Relaxed surfaces of InBi (P4/nmm)

Miller indices refer to the conventional cell with roughly a = 5.0 Å, c = 4.8 Å. A slab's termination, or an adsorbate's site, needn't be the most stable one. Unless it was free, the lattice is the bulk crystal's, which may come from another functional.

A (001) slab with OH added as an adsorbate (8 Bi, 1 H, 8 In and 1 O atoms), relaxed in RPBE with the first 10 atoms held:
18
Lattice="4.8627 4.8627 0 -4.8627 4.8627 0 0 0 23.6635" pbc="T T F"
Bi 1.216 1.216 5.941
Bi 1.216 6.078 5.941
In -1.216 1.216 7.845
In -3.647 3.647 7.845
In 1.216 3.647 7.845
In -1.216 6.078 7.845
Bi -1.216 3.647 9.868
Bi 3.647 3.647 9.868
Bi 1.216 1.216 11.296
Bi 1.216 6.078 11.296
In -1.219 6.063 13.207
In 1.206 3.638 13.405
In 3.644 6.049 13.446
In 1.213 8.501 13.404
Bi -1.238 3.833 15.397
Bi -1.234 8.292 15.384
O -1.243 6.044 16.45
H -1.33 6.035 17.423

A (001) slab with N added as an adsorbate (8 Bi, 8 In and 1 N atoms), relaxed in RPBE with the first 10 atoms held:
17
Lattice="4.8627 4.8627 0 -4.8627 4.8627 0 0 0 23.6635" pbc="T T F"
Bi 1.216 1.216 5.941
Bi 1.216 6.078 5.941
In -1.216 1.216 7.845
In -3.647 3.647 7.845
In 1.216 3.647 7.845
In -1.216 6.078 7.845
Bi -1.216 3.647 9.868
Bi 3.647 3.647 9.868
Bi 1.216 1.216 11.296
Bi 1.216 6.078 11.296
In -1.155 1.421 13.329
In 1.223 3.65 13.314
In -3.441 3.708 13.329
In -1.213 6.086 13.314
N 2.853 2.853 14.472
Bi -1.069 3.794 15.297
Bi 4.197 4.197 15.466

A (001) slab with C added as an adsorbate (8 Bi, 1 C and 8 In atoms), relaxed in RPBE with the first 10 atoms held:
17
Lattice="4.8627 4.8627 0 -4.8627 4.8627 0 0 0 23.6635" pbc="T T F"
Bi 1.216 1.216 5.941
Bi 1.216 6.078 5.941
In -1.216 1.216 7.845
In -3.647 3.647 7.845
In 1.216 3.647 7.845
In -1.216 6.078 7.845
Bi -1.216 3.647 9.868
Bi 3.647 3.647 9.868
Bi 1.216 1.216 11.296
Bi 1.216 6.078 11.296
In -1.158 1.386 13.236
In -3.477 3.705 13.236
In 1.258 3.672 13.343
In -1.19 6.12 13.343
C 3.165 3.165 14.377
Bi -1.133 3.73 15.264
Bi 4.406 4.406 15.633

A (001) slab (4 Bi and 4 In atoms), relaxed in r2SCAN+rVV10:
8
Lattice="4.8627 0 0 0 4.8627 0 0 0 23.3998" pbc="T T F"
Bi 1.216 1.216 7.302
In 3.647 1.216 9.116
In 1.216 3.647 9.116
Bi 3.647 3.647 11.033
Bi 1.216 1.216 12.367
In 3.647 1.216 14.284
In 1.216 3.647 14.284
Bi 3.647 3.647 16.098

A (001) slab with In2 beyond the crystal's formula (4 Bi and 6 In atoms), relaxed in r2SCAN+rVV10:
10
Lattice="4.8627 0 0 0 4.8627 0 0 0 26.1493" pbc="T T F"
In 3.647 3.647 7.895
Bi 1.216 1.216 8.483
In 3.647 1.216 10.465
In 1.216 3.647 10.465
Bi 3.647 3.647 12.318
Bi 1.216 1.216 13.832
In 3.647 1.216 15.684
In 1.216 3.647 15.684
Bi 3.647 3.647 17.666
In 1.216 1.216 18.254

A (001) slab with In2 beyond the crystal's formula (4 Bi and 6 In atoms), relaxed in r2SCAN+rVV10:
10
Lattice="4.8627 0 0 0 4.8627 0 0 0 24.7746" pbc="T T F"
In 3.647 1.216 7.41
In 1.216 3.647 7.41
Bi 3.647 3.647 9.839
Bi 1.216 1.216 9.854
In 3.647 1.216 12.387
In 1.216 3.647 12.387
Bi 1.216 1.216 14.936
Bi 3.647 3.647 14.921
In 3.647 1.216 17.364
In 1.216 3.647 17.364

A (001) slab with Bi6 beyond the crystal's formula (8 Bi and 2 In atoms), relaxed in r2SCAN+rVV10:
10
Lattice="4.8627 0 0 0 4.8627 0 0 0 24.7746" pbc="T T F"
Bi 3.647 1.216 6.926
Bi 1.216 3.647 6.926
Bi 3.647 3.647 8.955
Bi 1.216 1.216 10.501
In 3.647 1.216 12.387
In 1.216 3.647 12.387
Bi 3.647 3.647 14.273
Bi 1.216 1.216 15.819
Bi 3.647 1.216 17.848
Bi 1.216 3.647 17.848

A (001) slab with Bi8 beyond the crystal's formula (14 Bi and 6 In atoms), relaxed in r2SCAN+rVV10:
20
Lattice="6.8769 0 0 0 6.8769 0 0 0 24.7746" pbc="T T F"
In 3.438 1.719 6.585
Bi 0 5.158 6.91
Bi 0 1.719 6.97
Bi 3.438 5.158 6.981
Bi 1.626 3.524 8.96
Bi 5.251 6.791 8.96
Bi 1.738 0.004 10.499
Bi 5.139 3.435 10.499
In 0 1.719 12.383
In 3.438 1.719 12.392
In 0 5.158 12.371
In 3.438 5.158 12.403
Bi 5.176 0.004 14.275
Bi 1.701 3.435 14.275
Bi 5.065 3.524 15.815
Bi 1.812 6.791 15.815
Bi 3.438 1.719 17.804
Bi 0 5.158 17.794
Bi 3.438 5.158 17.864
In 0 1.719 18.19

A (001) slab with O added as an adsorbate (8 Bi, 8 In and 1 O atoms), relaxed in RPBE with the first 10 atoms held:
17
Lattice="4.8627 4.8627 0 -4.8627 4.8627 0 0 0 23.6635" pbc="T T F"
Bi 1.216 1.216 5.941
Bi 1.216 6.078 5.941
In -1.216 1.216 7.845
In -3.647 3.647 7.845
In 1.216 3.647 7.845
In -1.216 6.078 7.845
Bi -1.216 3.647 9.868
Bi 3.647 3.647 9.868
Bi 1.216 1.216 11.296
Bi 1.216 6.078 11.296
In 1.151 3.625 13.254
In -1.237 6.014 13.254
In -1.183 1.345 13.371
In -3.517 3.679 13.371
O 2.782 2.782 14.447
Bi -1.057 3.806 15.299
Bi 4.119 4.119 15.505
